Relaxed surfaces of Co4GeB (Pnma)

Miller indices refer to the conventional cell with roughly a = 6.2 Å, b = 2.7 Å, c = 14.7 Å. A slab's termination, or an adsorbate's site, needn't be the most stable one. Unless it was free, the lattice is the bulk crystal's, which may come from another functional.

A (110) slab (20 B, 80 Co and 20 Ge atoms), relaxed in r2SCAN:
120
Lattice="6.7009 0 0 0 14.5835 0 0 0 27.3644" pbc="T T F"
Co 3.952 14.097 7.378
Ge 6.285 3.193 7.54
Co 4.234 1.99 7.604
Co 1.417 13.783 7.613
Co 1.93 2.896 7.723
Ge 2.874 11.909 7.74
B 2.536 0.889 7.893
B 6.125 13.699 8.065
Co 0.108 5.284 8.512
Co 0.527 11.752 8.487
Co 0.546 1.118 8.63
Co 6.664 7.786 8.572
Co 4.526 4.391 8.691
Co 4.234 8.22 8.81
Ge 5.647 10.059 8.868
B 5.281 6.366 9.041
Co 4.866 12.426 8.996
Ge 2.264 4.72 9.102
Co 5.002 0.434 9.208
B 2.281 8.11 9.34
Co 3.169 10.217 9.466
Co 2.8 13.983 9.582
Co 2.941 1.968 9.668
Co 0.296 13.661 9.911
Co 3.578 6.35 10.025
Co 0.757 3.016 10.098
Co 0.942 9.389 10.191
Ge 5.122 2.736 10.272
Co 1.157 6.765 10.331
B 1.548 0.81 10.5
Ge 1.723 11.851 10.524
B 5.07 13.602 10.634
Co 5.72 5.21 10.763
Co 5.612 7.834 10.813
Co 6.062 11.534 10.947
Co 6.367 0.948 11.243
Co 3.082 8.282 11.177
Co 3.422 4.196 11.264
Co 3.742 12.432 11.528
Co 3.857 0.49 11.56
Ge 4.471 10.024 11.676
Ge 1.104 4.642 11.752
B 4.488 6.412 11.815
B 1.135 8.191 11.825
Co 1.807 2.083 12.1
Co 1.661 13.984 12.071
Co 2.13 10.288 12.276
Co 2.529 6.35 12.42
Co 5.84 13.586 12.484
Co 6.245 2.974 12.56
Co 6.507 9.406 12.727
Co 6.654 6.709 12.761
Ge 3.877 2.681 13.021
B 0.583 0.822 13.093
Ge 0.553 11.848 13.053
B 3.869 13.695 13.078
Co 4.469 7.854 13.329
Co 4.569 5.128 13.362
Co 4.911 11.521 13.538
Co 5.291 0.938 13.643
Co 1.9 8.23 13.721
Co 2.279 4.229 13.825
Co 2.722 0.561 14.034
Co 2.621 12.42 14.001
Ge 6.638 4.556 14.31
B 3.322 6.404 14.285
B 6.608 8.114 14.27
Ge 3.314 9.972 14.342
Co 0.684 2.113 14.637
Co 0.536 14.001 14.602
Co 0.947 10.266 14.804
Co 1.351 6.295 14.879
Co 4.662 13.642 14.943
Co 5.061 2.996 15.087
Co 5.53 6.692 15.292
Co 5.385 9.376 15.264
B 6.056 0.899 15.538
B 2.703 13.703 15.548
Ge 6.086 11.933 15.611
Ge 2.72 2.733 15.687
Co 3.449 5.14 15.835
Co 3.335 7.782 15.803
Co 0.824 8.24 16.12
Co 3.768 11.488 16.099
Co 4.109 0.99 16.187
Co 1.129 4.242 16.416
Co 1.579 0.542 16.55
Co 1.47 12.501 16.6
B 2.121 6.31 16.729
Ge 5.468 4.559 16.839
B 5.643 8.102 16.863
Co 6.033 14.056 17.032
Ge 2.07 10.028 17.091
Co 6.249 2.096 17.172
Co 6.435 10.308 17.265
Co 3.613 13.642 17.339
Co 0.195 6.37 17.452
Co 4.25 9.26 17.696
Co 4.39 6.69 17.781
Co 4.022 2.924 17.897
B 4.91 0.818 18.024
Co 2.189 7.726 18.156
Ge 4.926 12.011 18.261
B 1.91 13.658 18.322
Co 2.325 5.134 18.367
Ge 1.544 2.767 18.495
Co 2.957 0.928 18.552
Co 6.645 8.41 18.733
Co 2.665 11.682 18.672
Co 0.527 0.494 18.791
Co 6.664 4.46 18.876
Co 0.382 12.575 18.852
B 1.066 6.407 19.299
B 4.655 8.18 19.47
Ge 4.316 4.617 19.623
Co 5.261 10.188 19.641
Co 5.774 6.491 19.749
Co 2.958 9.282 19.759
Ge 0.906 10.485 19.824
Co 3.239 6.805 19.985

A (001) slab (4 B, 16 Co and 4 Ge atoms), relaxed in RPBE:
24
Lattice="2.7683 0 0 0 6.2287 0 0 0 27.6413" pbc="T T F"
Ge 2.076 1.621 7.207
Co 0.692 5.732 7.184
Co 2.076 3.866 8.062
Co 2.076 0.012 9.117
B 0.692 4.693 9.291
Co 0.692 2.191 9.545
Co 2.076 4.013 10.676
B 2.076 1.547 10.964
Co 0.692 0.031 11.088
Co 0.692 2.347 12.226
Ge 0.692 4.671 12.838
Co 2.076 0.425 13.204
Co 2.076 3.539 14.438
Ge 0.692 1.556 14.804
Co 0.692 5.461 15.415
Co 0.692 3.145 16.553
B 2.076 4.661 16.677
Co 2.076 0.898 16.965
Co 0.692 5.305 18.097
B 0.692 1.578 18.35
Co 2.076 3.125 18.525
Co 2.076 0.751 19.579
Ge 2.076 4.734 20.434
Co 0.692 2.616 20.457

A (001) slab with H added as an adsorbate (8 B, 32 Co, 8 Ge and 1 H atoms, net moment 0.7 μB), relaxed in RPBE with the first 36 atoms held:
49
Lattice="5.5365 0 0 0 6.2287 0 0 0 27.6413" pbc="T T F"
Co 0.692 5.732 5.934
Co 3.46 5.732 5.934
Ge 2.076 1.621 5.957
Ge 4.844 1.621 5.957
Co 2.076 3.866 6.812
Co 4.844 3.866 6.812
Co 2.076 0.012 7.867
Co 4.844 0.012 7.867
B 0.692 4.693 8.041
B 3.46 4.693 8.041
Co 0.692 2.191 8.295
Co 3.46 2.191 8.295
Co 2.076 4.013 9.426
Co 4.844 4.013 9.426
B 2.076 1.547 9.714
B 4.844 1.547 9.714
Co 0.692 0.031 9.838
Co 3.46 0.031 9.838
Co 0.692 2.347 10.976
Co 3.46 2.347 10.976
Ge 0.692 4.671 11.588
Ge 3.46 4.671 11.588
Co 2.076 0.425 11.954
Co 4.844 0.425 11.954
Co 2.076 3.539 13.188
Co 4.844 3.539 13.188
Ge 0.692 1.556 13.554
Ge 3.46 1.556 13.554
Co 0.692 5.461 14.165
Co 3.46 5.461 14.165
Co 0.692 3.145 15.303
Co 3.46 3.145 15.303
B 2.076 4.661 15.427
B 4.844 4.661 15.427
Co 2.076 0.898 15.715
Co 4.844 0.898 15.715
Co 0.698 5.308 16.845
Co 3.454 5.308 16.845
B 0.696 1.573 17.11
B 3.457 1.573 17.11
Co 2.076 3.125 17.255
Co 4.844 3.107 17.277
Co 4.844 0.744 18.328
Co 2.076 0.744 18.352
Ge 2.076 4.731 19.146
Co 0.696 2.627 19.238
Co 3.457 2.627 19.238
Ge 4.844 4.71 19.175
H 2.076 1.595 19.794

A (001) slab with H added as an adsorbate (8 B, 32 Co, 8 Ge and 1 H atoms, net moment 0.6 μB), relaxed in RPBE with the first 36 atoms held:
49
Lattice="5.5365 0 0 0 6.2287 0 0 0 27.6413" pbc="T T F"
Co 0.692 5.732 5.934
Co 3.46 5.732 5.934
Ge 2.076 1.621 5.957
Ge 4.844 1.621 5.957
Co 2.076 3.866 6.812
Co 4.844 3.866 6.812
Co 2.076 0.012 7.867
Co 4.844 0.012 7.867
B 0.692 4.693 8.041
B 3.46 4.693 8.041
Co 0.692 2.191 8.295
Co 3.46 2.191 8.295
Co 2.076 4.013 9.426
Co 4.844 4.013 9.426
B 2.076 1.547 9.714
B 4.844 1.547 9.714
Co 0.692 0.031 9.838
Co 3.46 0.031 9.838
Co 0.692 2.347 10.976
Co 3.46 2.347 10.976
Ge 0.692 4.671 11.588
Ge 3.46 4.671 11.588
Co 2.076 0.425 11.954
Co 4.844 0.425 11.954
Co 2.076 3.539 13.188
Co 4.844 3.539 13.188
Ge 0.692 1.556 13.554
Ge 3.46 1.556 13.554
Co 0.692 5.461 14.165
Co 3.46 5.461 14.165
Co 0.692 3.145 15.303
Co 3.46 3.145 15.303
B 2.076 4.661 15.427
B 4.844 4.661 15.427
Co 2.076 0.898 15.715
Co 4.844 0.898 15.715
Co 0.692 5.287 16.831
Co 3.46 5.334 16.868
B 3.46 1.514 17.137
B 0.692 1.621 17.052
Co 2.101 3.111 17.267
Co 4.819 3.111 17.267
Co 2.012 0.755 18.36
Co 4.909 0.755 18.36
Co 3.46 2.609 19.198
Co 0.692 2.689 19.247
Ge 2.093 4.723 19.156
Ge 4.828 4.723 19.156
H 0.692 1.022 19.548

A (001) slab with OH added as an adsorbate (8 B, 32 Co, 8 Ge, 1 H and 1 O atoms), relaxed in RPBE with the first 36 atoms held:
50
Lattice="5.5365 0 0 0 6.2287 0 0 0 27.6413" pbc="T T F"
Co 0.692 5.732 5.934
Co 3.46 5.732 5.934
Ge 2.076 1.621 5.957
Ge 4.844 1.621 5.957
Co 2.076 3.866 6.812
Co 4.844 3.866 6.812
Co 2.076 0.012 7.867
Co 4.844 0.012 7.867
B 0.692 4.693 8.041
B 3.46 4.693 8.041
Co 0.692 2.191 8.295
Co 3.46 2.191 8.295
Co 2.076 4.013 9.426
Co 4.844 4.013 9.426
B 2.076 1.547 9.714
B 4.844 1.547 9.714
Co 0.692 0.031 9.838
Co 3.46 0.031 9.838
Co 0.692 2.347 10.976
Co 3.46 2.347 10.976
Ge 0.692 4.671 11.588
Ge 3.46 4.671 11.588
Co 2.076 0.425 11.954
Co 4.844 0.425 11.954
Co 2.076 3.539 13.188
Co 4.844 3.539 13.188
Ge 0.692 1.556 13.554
Ge 3.46 1.556 13.554
Co 0.692 5.461 14.165
Co 3.46 5.461 14.165
Co 0.692 3.145 15.303
Co 3.46 3.145 15.303
B 2.076 4.661 15.427
B 4.844 4.661 15.427
Co 2.076 0.898 15.715
Co 4.844 0.898 15.715
Co 0.686 5.316 16.829
Co 3.466 5.316 16.829
B 0.675 1.633 17.068
B 3.478 1.633 17.068
Co 2.076 3.141 17.3
Co 4.844 3.131 17.329
Co 2.076 0.773 18.224
Co 4.844 0.761 18.31
Ge 2.076 4.798 19.059
Ge 4.844 4.702 19.177
Co 0.735 2.527 19.358
Co 3.418 2.527 19.358
O 2.076 2.235 20.8
H 2.076 1.328 21.152

A (001) slab with OH added as an adsorbate (8 B, 32 Co, 8 Ge, 1 H and 1 O atoms, net moment 0.2 μB), relaxed in RPBE with the first 36 atoms held:
50
Lattice="5.5365 0 0 0 6.2287 0 0 0 27.6413" pbc="T T F"
Co 0.692 5.732 5.934
Co 3.46 5.732 5.934
Ge 2.076 1.621 5.957
Ge 4.844 1.621 5.957
Co 2.076 3.866 6.812
Co 4.844 3.866 6.812
Co 2.076 0.012 7.867
Co 4.844 0.012 7.867
B 0.692 4.693 8.041
B 3.46 4.693 8.041
Co 0.692 2.191 8.295
Co 3.46 2.191 8.295
Co 2.076 4.013 9.426
Co 4.844 4.013 9.426
B 2.076 1.547 9.714
B 4.844 1.547 9.714
Co 0.692 0.031 9.838
Co 3.46 0.031 9.838
Co 0.692 2.347 10.976
Co 3.46 2.347 10.976
Ge 0.692 4.671 11.588
Ge 3.46 4.671 11.588
Co 2.076 0.425 11.954
Co 4.844 0.425 11.954
Co 2.076 3.539 13.188
Co 4.844 3.539 13.188
Ge 0.692 1.556 13.554
Ge 3.46 1.556 13.554
Co 0.692 5.461 14.165
Co 3.46 5.461 14.165
Co 0.692 3.145 15.303
Co 3.46 3.145 15.303
B 2.076 4.661 15.427
B 4.844 4.661 15.427
Co 2.076 0.898 15.715
Co 4.844 0.898 15.715
Co 0.677 5.305 16.837
Co 3.475 5.306 16.837
B 0.687 1.575 17.103
B 3.465 1.574 17.105
Co 2.076 3.102 17.267
Co 4.844 3.097 17.27
Co 2.074 0.715 18.294
Co 4.846 0.756 18.37
Ge 4.845 4.701 19.05
Ge 2.078 4.7 19.178
Co 0.798 2.581 19.306
Co 3.354 2.58 19.306
O 4.845 1.605 20.271
H 4.846 0.945 20.981
